Relaxed structures: Fm-3m Pt(111) on Fd-3m YIr2(111)

4 cells of Pt(111) on 1 of YIr2(111), with [01-1] along [10-1]; the film is strained by −4.5% and −4.5% in the plane and +6.0% along its normal. The learned potential PET-MAD placed the film on the substrate, for up to three pairs of terminations. DFT then relaxed up to 6 Å on each side of the interface, with the rest of the substrate held and the rest of the film rigid, and the same atoms of each slab alone.

The interface (Ir12Pt24Y6), relaxed in r2SCAN+rVV10:
42
Lattice="5.3129 0 0 -2.6565 4.6011 0 0 0 40.32" pbc="T T F"
Ir 1.322 0.755 7.378
Ir 4.009 0.752 7.376
Ir 2.66 3.083 7.372
Y 0.005 3.065 8.642
Ir 2.662 1.535 9.492
Y -2.653 4.599 9.956
Ir -1.306 2.31 11.59
Ir 1.316 2.305 11.595
Ir 0.004 4.584 11.592
Y 0 0 13.236
Ir -0.006 3.068 13.811
Y 2.664 1.535 14.298
Ir 0.016 1.524 15.964
Ir -1.331 3.847 15.958
Ir 1.337 3.835 15.972
Y 2.656 1.536 17.628
Ir 2.65 4.591 18.134
Y -0.003 3.066 18.567
Pt 1.353 0.787 20.332
Pt 4.002 0.783 20.346
Pt 2.678 3.076 20.365
Pt 0.023 3.083 21.214
Pt 2.883 1.616 22.885
Pt 1.551 3.919 23.22
Pt 0.221 1.593 23.336
Pt -1.135 3.939 23.375
Pt 3.442 0.448 25.641
Pt 2.121 2.731 25.643
Pt 0.78 0.437 25.721
Pt -0.539 2.739 25.758
Pt -0.042 1.54 28.126
Pt 2.614 1.54 28.126
Pt -1.371 3.841 28.126
Pt 1.286 3.841 28.126
Pt 2.619 0.003 30.525
Pt 5.275 0.003 30.525
Pt 1.29 2.304 30.525
Pt 3.947 2.304 30.525
Pt 1.288 0.767 32.978
Pt 3.944 0.767 32.978
Pt -0.041 3.068 32.978
Pt 2.616 3.068 32.978

The strained slab of Fm-3m Pt(111) alone (Pt24), relaxed in r2SCAN+rVV10:
24
Lattice="5.3129 0 0 -2.6565 4.6011 0 0 0 25.6" pbc="T T F"
Pt 1.248 0.932 6.76
Pt 3.904 0.932 6.759
Pt -0.08 3.232 6.761
Pt 2.576 3.232 6.761
Pt -0.074 1.245 9.195
Pt 2.582 1.245 9.195
Pt -1.403 3.546 9.196
Pt 1.254 3.546 9.196
Pt 1.262 1.331 11.603
Pt 3.918 1.331 11.603
Pt -0.066 3.631 11.603
Pt 2.59 3.631 11.603
Pt -0.064 1.47 14.021
Pt 2.592 1.47 14.021
Pt -1.393 3.77 14.021
Pt 1.264 3.77 14.021
Pt 1.269 2.233 16.419
Pt 3.925 2.233 16.419
Pt -0.06 4.534 16.419
Pt 2.597 4.534 16.419
Pt 1.266 0.697 18.872
Pt 3.922 0.697 18.872
Pt -0.063 2.998 18.872
Pt 2.594 2.998 18.872

The interface (Ir12Pt24Y6), relaxed in r2SCAN+rVV10:
42
Lattice="5.3129 0 0 -2.6565 4.6011 0 0 0 40.32" pbc="T T F"
Y 0.008 3.064 6.902
Ir 1.307 0.744 8.314
Ir 4.02 0.748 8.319
Ir 2.662 3.098 8.313
Y 0.004 3.067 10.043
Ir 2.66 1.532 10.435
Y -2.655 4.6 11.03
Ir 2.656 0 12.632
Ir -1.328 2.301 12.632
Ir 1.328 2.301 12.632
Y 5.304 0.009 14.334
Ir -0.003 3.071 14.76
Y 2.653 1.542 15.436
Ir -0.011 1.59 16.992
Ir -1.31 3.834 16.97
Ir 1.281 3.83 16.986
Y 2.643 1.555 18.803
Ir 5.302 0.014 18.991
Pt -1.329 3.807 21.114
Pt 1.315 3.808 21.132
Pt -0.007 1.515 21.167
Pt 2.649 1.513 21.474
Pt 0.014 3.222 23.591
Pt 2.672 3.226 23.707
Pt 1.333 0.914 23.78
Pt 4.013 0.914 23.779
Pt -1.288 3.194 26.127
Pt 1.363 3.193 26.126
Pt 0.036 0.893 26.186
Pt 2.692 0.892 26.187
Pt 1.35 0.975 28.584
Pt 4.007 0.975 28.584
Pt 0.022 3.276 28.584
Pt 2.679 3.276 28.584
Pt 0.027 1.738 30.983
Pt 2.683 1.738 30.983
Pt -1.301 4.039 30.983
Pt 1.355 4.039 30.983
Pt 0.024 0.202 33.435
Pt 2.68 0.202 33.435
Pt -1.304 2.503 33.435
Pt 1.352 2.503 33.435

The interface (Ir12Pt24Y6), relaxed in r2SCAN+rVV10:
42
Lattice="5.3129 0 0 -2.6565 4.6011 0 0 0 40.32" pbc="T T F"
Ir -2.643 4.596 6.744
Y 0.004 3.06 7.156
Ir 1.34 0.761 8.811
Ir 3.983 0.769 8.803
Ir 2.653 3.05 8.792
Y 0 3.063 10.437
Ir 2.659 1.529 10.99
Y 2.656 4.596 11.488
Ir 2.656 0 13.158
Ir -1.328 2.301 13.158
Ir 1.328 2.301 13.158
Y 0.004 0.012 14.811
Ir 0.019 3.092 15.303
Y 2.659 1.534 15.926
Ir -0.048 1.566 17.483
Ir -1.347 3.814 17.463
Ir 1.318 3.804 17.461
Y 2.549 1.443 19.284
Pt 5.271 0.026 19.607
Pt 0.175 2.264 21.304
Pt 2.832 2.854 21.624
Pt 3.692 0.255 21.661
Pt -0.756 3.801 23.68
Pt 0.566 1.477 23.822
Pt 3.221 1.495 23.977
Pt 1.889 3.778 24.015
Pt 1.182 0.323 26.245
Pt -0.148 2.626 26.307
Pt 3.836 0.32 26.375
Pt 2.514 2.62 26.385
Pt 0.371 1.417 28.764
Pt 3.028 1.417 28.764
Pt -0.957 3.718 28.764
Pt 1.7 3.718 28.764
Pt -0.952 2.181 31.162
Pt 1.704 2.181 31.162
Pt -2.28 4.481 31.162
Pt 0.376 4.481 31.162
Pt 1.701 0.645 33.615
Pt 4.358 0.645 33.615
Pt 0.373 2.945 33.615
Pt 3.03 2.945 33.615
